Relaxed crystal structures

VMo3N4 (P63mc), relaxed in PBEsol:
{"group": "P6_3mc", "cell": {"a": 5.622, "c": 5.54}, "sites": [["V", "2a", 0, 0, 0], ["Mo", "6c", 0.4948, 0.5052, -0.0054], ["N", "2b", "1/3", "2/3", 0.2554], ["N", "6c", 0.8383, 0.1617, 0.243]]}

TcN2 (P21/c), relaxed in r2SCAN:
{"group": "P2_1/c", "cell": {"a": 3.588, "b": 6.407, "c": 4.97, "beta": 111.34}, "sites": [["Tc", "4e", 0.3539, 0.3409, 0.1993], ["N", "4e", 0.1852, 0.0375, 0.0294], ["N", "4e", 0.2573, 0.64, 0.0186]]}

Mo3N4 (R-3m), relaxed in r2SCAN:
{"group": "R-3m", "cell": {"a": 2.869, "c": 28.678}, "sites": [["Mo", "3a", 0, 0, 0], ["Mo", "6c", 0, 0, 0.0986], ["N", "6c", 0, 0, 0.3845], ["N", "6c", 0, 0, 0.4763]]}

WMo3N8 (P-6m2), relaxed in r2SCAN:
{"group": "P-6m2", "cell": {"a": 2.913, "c": 15.444}, "sites": [["W", "1c", "1/3", "2/3", 0], ["Mo", "2i", "2/3", "1/3", 0.2503], ["Mo", "1d", "1/3", "2/3", 0.5], ["N", "2g", 0, 0, 0.0803], ["N", "2g", 0, 0, 0.1703], ["N", "2g", 0, 0, 0.3305], ["N", "2g", 0, 0, 0.4198]]}

TaV4N5 (P-6m2), relaxed in r2SCAN:
{"group": "P-6m2", "cell": {"a": 2.783, "c": 13.424}, "sites": [["Ta", "1a", 0, 0, 0], ["V", "2g", 0, 0, 0.2074], ["V", "2g", 0, 0, 0.4024], ["N", "2h", "1/3", "2/3", 0.11], ["N", "2h", "1/3", "2/3", 0.3046], ["N", "1d", "1/3", "2/3", 0.5]]}
